Relaxed crystal structures

ZrVP (Pnma), relaxed in PBE:
{"group": "Pnma", "cell": {"a": 6.629, "b": 3.514, "c": 7.909}, "sites": [["Zr", "4c", 0.039, 0.25, 0.6695], ["V", "4c", 0.129, 0.25, 0.0576], ["P", "4c", 0.262, 0.25, 0.3633]]}

ZrVSi (I4/mmm), relaxed in PBE:
{"group": "I4/mmm", "cell": {"a": 3.701, "c": 14.388}, "sites": [["V", "4c", 0, 0.5, 0], ["Zr", "4e", 0, 0, 0.3232], ["Si", "4e", 0, 0, 0.1256]]}

Zr2V3Co (P63/mmc), relaxed in PBE:
{"group": "P6_3/mmc", "cell": {"a": 5.164, "c": 8.281}, "sites": [["Zr", "4f", "1/3", "2/3", 0.0582], ["Co", "2a", 0, 0, 0], ["V", "6h", 0.8323, 0.6646, 0.25]]}

ZrVN (P4/nmm), relaxed in PBE:
{"group": "P4/nmm", "origin": 2, "cell": {"a": 3.237, "c": 7.368}, "sites": [["V", "2c", 0.25, 0.25, 0.073], ["N", "2c", 0.25, 0.25, 0.348], ["Zr", "2c", 0.25, 0.25, 0.6578]]}

ZrV2N2 (R-3m), relaxed in PBE:
{"group": "R-3m", "cell": {"a": 3.019, "c": 21.5}, "sites": [["Zr", "3a", 0, 0, 0], ["V", "6c", 0, 0, 0.2181], ["N", "6c", 0, 0, 0.4006]]}

Zr2V4N3 (P-421m), relaxed in PBE:
{"group": "P-42_1m", "cell": {"a": 4.609, "c": 10.337}, "sites": [["N", "2c", 0, 0.5, 0.077], ["V", "4e", 0.2952, 0.7952, 0.0703], ["V", "4e", 0.2658, 0.7658, 0.7999], ["N", "4e", 0.2484, 0.7484, 0.6073], ["Zr", "4e", 0.2515, 0.7515, 0.3893]]}

ZrV2N2 (P-421m), relaxed in PBE:
{"group": "P-42_1m", "cell": {"a": 4.697, "c": 10.279}, "sites": [["N", "2c", 0, 0.5, 0.07], ["V", "4e", 0.2932, 0.7932, 0.0738], ["V", "4e", 0.2877, 0.7877, 0.7971], ["N", "2c", 0, 0.5, 0.7866], ["N", "4e", 0.2651, 0.7651, 0.5996], ["Zr", "4e", 0.2639, 0.7639, 0.383]]}

ZrV2N2 (P21212), no spin, relaxed in PBE:
{"group": "P2_12_12", "cell": {"a": 4.611, "b": 4.772, "c": 10.275}, "sites": [["N", "2b", 0, 0.5, 0.0692], ["V", "4c", 0.258, 0.8269, 0.0728], ["V", "4c", 0.2646, 0.8097, 0.7974], ["N", "2b", 0, 0.5, 0.7889], ["N", "4c", 0.2632, 0.7648, 0.5997], ["Zr", "4c", 0.261, 0.7666, 0.3826]]}

Zr4V8N7 (Cmm2), relaxed in PBE:
{"group": "Cmm2", "cell": {"a": 6.654, "b": 6.475, "c": 10.336}, "sites": [["N", "2a", 0, 0, 0.075], ["V", "4d", 0.2925, 0, 0.0688], ["N", "2b", 0, 0.5, 0.9271], ["V", "4e", 0, 0.2051, 0.9248], ["V", "4d", 0.2876, 0, 0.7908], ["N", "2a", 0, 0, 0.7822], ["V", "4e", 0, 0.2383, 0.1945], ["N", "4d", 0.2638, 0, 0.5951], ["Zr", "4e", 0, 0.2403, 0.6102], ["Zr", "4d", 0.2527, 0, 0.3809], ["N", "4e", 0, 0.2512, 0.3899]]}

Zr3V5N4 (Pmm2), relaxed in PBE:
{"group": "Pmm2", "cell": {"a": 6.349, "b": 3.198, "c": 7.295}, "sites": [["V", "1a", 0, 0, 0.0816], ["V", "1c", 0.5, 0, 0.075], ["N", "1a", 0, 0, 0.3604], ["N", "1c", 0.5, 0, 0.3521], ["V", "1a", 0, 0, 0.6503], ["Zr", "1c", 0.5, 0, 0.663], ["V", "2f", 0.24, 0.5, 0.9234], ["N", "2f", 0.2378, 0.5, 0.6569], ["Zr", "2f", 0.2476, 0.5, 0.3526]]}

Zr3V5N4 (Pmm2), no spin, relaxed in PBE:
{"group": "Pmm2", "cell": {"a": 6.344, "b": 3.189, "c": 7.301}, "sites": [["V", "1a", 0, 0, 0.0816], ["V", "1c", 0.5, 0, 0.0757], ["N", "1a", 0, 0, 0.3603], ["N", "1c", 0.5, 0, 0.3526], ["V", "1a", 0, 0, 0.652], ["Zr", "1c", 0.5, 0, 0.6638], ["V", "2f", 0.2392, 0.5, 0.9236], ["N", "2f", 0.2364, 0.5, 0.6571], ["Zr", "2f", 0.2473, 0.5, 0.3535]]}

Zr2V3N3 (C2), relaxed in PBE:
{"group": "C2", "cell": {"a": 4.621, "b": 17.881, "c": 4.621, "beta": 90.1}, "sites": [["N", "2a", 0, 0.003, 0], ["V", "4c", 0.2945, -0.0034, 0.2922], ["N", "2b", 0.5, 0.9153, 0.5], ["V", "4c", 0.7915, 0.9202, 0.2095], ["N", "4c", 0.7631, 0.8053, 0.2372], ["Zr", "4c", 0.2603, 0.8154, 0.2599], ["V", "4c", 0.7674, 0.0738, 0.237], ["N", "4c", 0.7475, 0.1872, 0.254], ["Zr", "4c", 0.2534, 0.1807, 0.2489]]}

ZrV2C2 (P21212), relaxed in PBE:
{"group": "P2_12_12", "cell": {"a": 4.757, "b": 4.827, "c": 10.449}, "sites": [["C", "2b", 0, 0.5, 0.0719], ["V", "4c", 0.2691, 0.8245, 0.0709], ["V", "4c", 0.2643, 0.8005, 0.7945], ["C", "2b", 0, 0.5, 0.7907], ["C", "4c", 0.2657, 0.7713, 0.605], ["Zr", "4c", 0.2589, 0.7633, 0.3892]]}

ZrVC (P4/nmm), relaxed in PBE:
{"group": "P4/nmm", "origin": 2, "cell": {"a": 3.31, "c": 7.463}, "sites": [["V", "2c", 0.25, 0.25, 0.0734], ["C", "2c", 0.25, 0.25, 0.3407], ["Zr", "2c", 0.25, 0.25, 0.6527]]}

ZrV2B2 (Cmmm), relaxed in PBE:
{"group": "Cmmm", "cell": {"a": 3.024, "b": 12.623, "c": 3.1}, "sites": [["Zr", "2a", 0, 0, 0], ["B", "4i", 0, 0.2109, 0], ["V", "4j", 0, 0.3408, 0.5]]}
